Relaxed surfaces of Ni2Sn5 (I4/mmm)

Miller indices refer to the conventional cell with roughly a = 4.4 Å, c = 31.1 Å. A slab's termination, or an adsorbate's site, needn't be the most stable one. Unless it was free, the lattice is the bulk crystal's, which may come from another functional.

A (105) slab (12 Ni and 30 Sn atoms), relaxed in r2SCAN:
42
Lattice="4.3953 0 0 -2.1977 18.9918 0 0 0 23.2755" pbc="T T F"
Sn -0.003 17.677 6.919
Sn 0.003 2.755 7.099
Sn 2.198 6.42 7.118
Sn -0.001 10.214 7.193
Sn 2.196 13.945 7.265
Ni 2.199 3.866 8.105
Ni -0.002 7.68 8.192
Ni 2.197 11.463 8.296
Ni 0 15.247 8.304
Sn 2.205 1.204 8.667
Sn 2.197 16.638 8.668
Sn 0.001 5.16 8.874
Sn 2.197 8.932 8.944
Sn 0 12.693 9.019
Sn 2.201 18.877 10.636
Sn 2.199 3.758 10.66
Sn 0 7.642 10.793
Sn -0.008 15.206 10.842
Sn 2.196 11.446 10.896
Ni 2.2 1.194 11.444
Ni 0.001 5.051 11.587
Ni 2.197 8.855 11.689
Ni -0.002 12.712 11.832
Sn 0.002 2.459 12.38
Sn 0.008 17.691 12.434
Sn 2.197 6.264 12.483
Sn -0.001 10.148 12.616
Sn 2.195 14.02 12.64
Sn 2.198 1.213 14.256
Sn 0.001 4.974 14.331
Sn 2.197 8.746 14.402
Sn -0.007 12.702 14.608
Sn 2.198 16.259 14.608
Ni 0.001 2.442 14.979
Ni 0 17.65 14.972
Ni 2.199 6.226 15.084
Ni -0.001 10.04 15.17
Sn 2.199 18.952 16.01
Sn 2.199 3.692 16.083
Sn 0 7.486 16.157
Sn 2.195 11.15 16.176
Sn 0.003 15.221 16.357

A (105) slab with H added as an adsorbate (1 H, 24 Ni and 60 Sn atoms), relaxed in r2SCAN with the first 56 atoms held:
85
Lattice="8.7907 0 0 -2.1977 18.9918 0 0 0 23.2755" pbc="T T F"
Sn -0.003 17.677 5.669
Sn 4.393 17.677 5.669
Sn 0.003 2.755 5.849
Sn 4.398 2.755 5.849
Sn 2.198 6.42 5.868
Sn 6.593 6.42 5.868
Sn -0.001 10.214 5.943
Sn 4.394 10.214 5.943
Sn 2.196 13.945 6.015
Sn 6.591 13.945 6.015
Ni 2.199 3.866 6.855
Ni 6.594 3.866 6.855
Ni -0.002 7.68 6.942
Ni 4.394 7.68 6.942
Ni 2.197 11.463 7.046
Ni 6.592 11.463 7.046
Ni 0 15.247 7.054
Ni 4.395 15.247 7.054
Sn 2.205 1.204 7.417
Sn 6.6 1.204 7.417
Sn 2.197 16.638 7.418
Sn 6.592 16.638 7.418
Sn 0.001 5.16 7.624
Sn 4.396 5.16 7.624
Sn 2.197 8.932 7.694
Sn 6.592 8.932 7.694
Sn 0 12.693 7.769
Sn 4.395 12.693 7.769
Sn 2.199 3.758 9.41
Sn 6.594 3.758 9.41
Sn 2.201 18.877 9.386
Sn 6.596 18.877 9.386
Sn 0 7.642 9.543
Sn 4.396 7.642 9.543
Sn 2.196 11.446 9.646
Sn 6.591 11.446 9.646
Sn -0.008 15.206 9.592
Sn 4.388 15.206 9.592
Ni 2.2 1.194 10.194
Ni 6.595 1.194 10.194
Ni 0.001 5.051 10.337
Ni 4.396 5.051 10.337
Ni 2.197 8.855 10.439
Ni 6.592 8.855 10.439
Ni -0.002 12.712 10.582
Ni 4.393 12.712 10.582
Sn 0.002 2.459 11.13
Sn 4.397 2.459 11.13
Sn 2.197 6.264 11.233
Sn 6.593 6.264 11.233
Sn 0.008 17.691 11.184
Sn 4.403 17.691 11.184
Sn -0.001 10.148 11.366
Sn 4.394 10.148 11.366
Sn 2.195 14.02 11.39
Sn 6.59 14.02 11.39
Sn 2.198 1.174 12.967
Sn 6.594 1.22 13.032
Sn 0 4.958 13.085
Sn 4.392 4.96 13.086
Sn 6.592 8.746 13.134
Sn 2.196 8.727 13.175
Sn 0.035 12.687 13.362
Sn 4.357 12.689 13.361
Sn 2.202 16.246 13.371
Sn 6.587 16.24 13.377
Ni 0.024 2.44 13.729
Ni 4.373 2.44 13.73
Ni -0.001 17.618 13.72
Ni 4.396 17.644 13.719
Ni 6.592 6.218 13.821
Ni 2.196 6.198 13.891
Ni -0.003 10.043 13.914
Ni 4.394 10.043 13.913
Sn -2.189 18.939 14.758
Sn 2.193 18.939 14.758
Sn 2.198 3.598 14.904
Sn 6.594 3.697 14.885
Sn -0.041 7.502 14.941
Sn 4.435 7.503 14.94
Sn 6.588 11.145 14.912
Sn 2.194 11.13 14.977
Sn -0.002 15.186 15.117
Sn 4.389 15.189 15.12
H 2.191 5.702 15.333

A (105) slab with H added as an adsorbate (1 H, 24 Ni and 60 Sn atoms), relaxed in r2SCAN with the first 56 atoms held:
85
Lattice="8.7907 0 0 -2.1977 18.9918 0 0 0 23.2755" pbc="T T F"
Sn -0.003 17.677 5.669
Sn 4.393 17.677 5.669
Sn 0.003 2.755 5.849
Sn 4.398 2.755 5.849
Sn 2.198 6.42 5.868
Sn 6.593 6.42 5.868
Sn -0.001 10.214 5.943
Sn 4.394 10.214 5.943
Sn 2.196 13.945 6.015
Sn 6.591 13.945 6.015
Ni 2.199 3.866 6.855
Ni 6.594 3.866 6.855
Ni -0.002 7.68 6.942
Ni 4.394 7.68 6.942
Ni 2.197 11.463 7.046
Ni 6.592 11.463 7.046
Ni 0 15.247 7.054
Ni 4.395 15.247 7.054
Sn 2.205 1.204 7.417
Sn 6.6 1.204 7.417
Sn 2.197 16.638 7.418
Sn 6.592 16.638 7.418
Sn 0.001 5.16 7.624
Sn 4.396 5.16 7.624
Sn 2.197 8.932 7.694
Sn 6.592 8.932 7.694
Sn 0 12.693 7.769
Sn 4.395 12.693 7.769
Sn 2.199 3.758 9.41
Sn 6.594 3.758 9.41
Sn 2.201 18.877 9.386
Sn 6.596 18.877 9.386
Sn 0 7.642 9.543
Sn 4.396 7.642 9.543
Sn 2.196 11.446 9.646
Sn 6.591 11.446 9.646
Sn -0.008 15.206 9.592
Sn 4.388 15.206 9.592
Ni 2.2 1.194 10.194
Ni 6.595 1.194 10.194
Ni 0.001 5.051 10.337
Ni 4.396 5.051 10.337
Ni 2.197 8.855 10.439
Ni 6.592 8.855 10.439
Ni -0.002 12.712 10.582
Ni 4.393 12.712 10.582
Sn 0.002 2.459 11.13
Sn 4.397 2.459 11.13
Sn 2.197 6.264 11.233
Sn 6.593 6.264 11.233
Sn 0.008 17.691 11.184
Sn 4.403 17.691 11.184
Sn -0.001 10.148 11.366
Sn 4.394 10.148 11.366
Sn 2.195 14.02 11.39
Sn 6.59 14.02 11.39
Sn 2.196 1.198 13.01
Sn 6.595 1.202 13.014
Sn -0.004 4.957 13.088
Sn 4.398 4.958 13.086
Sn 6.592 8.72 13.138
Sn 2.196 8.697 13.183
Sn 2.197 16.252 13.346
Sn -0.078 12.704 13.395
Sn 4.472 12.706 13.396
Sn 6.592 16.235 13.395
Ni 0.002 2.429 13.732
Ni 4.394 2.428 13.731
Ni -0.001 17.635 13.722
Ni 4.395 17.635 13.721
Ni 2.198 6.188 13.845
Ni 6.592 6.207 13.839
Ni -0.02 10.001 13.907
Ni 4.413 10.001 13.907
Sn 2.196 11.259 14.708
Sn 2.201 3.685 14.841
Sn 2.2 18.937 14.765
Sn 6.594 18.939 14.769
Sn 6.593 3.682 14.854
Sn -0.011 7.469 14.926
Sn 4.404 7.47 14.924
Sn 6.59 11.088 14.965
Sn 0.014 15.223 15.138
Sn 4.371 15.226 15.139
H 2.192 11.397 16.435
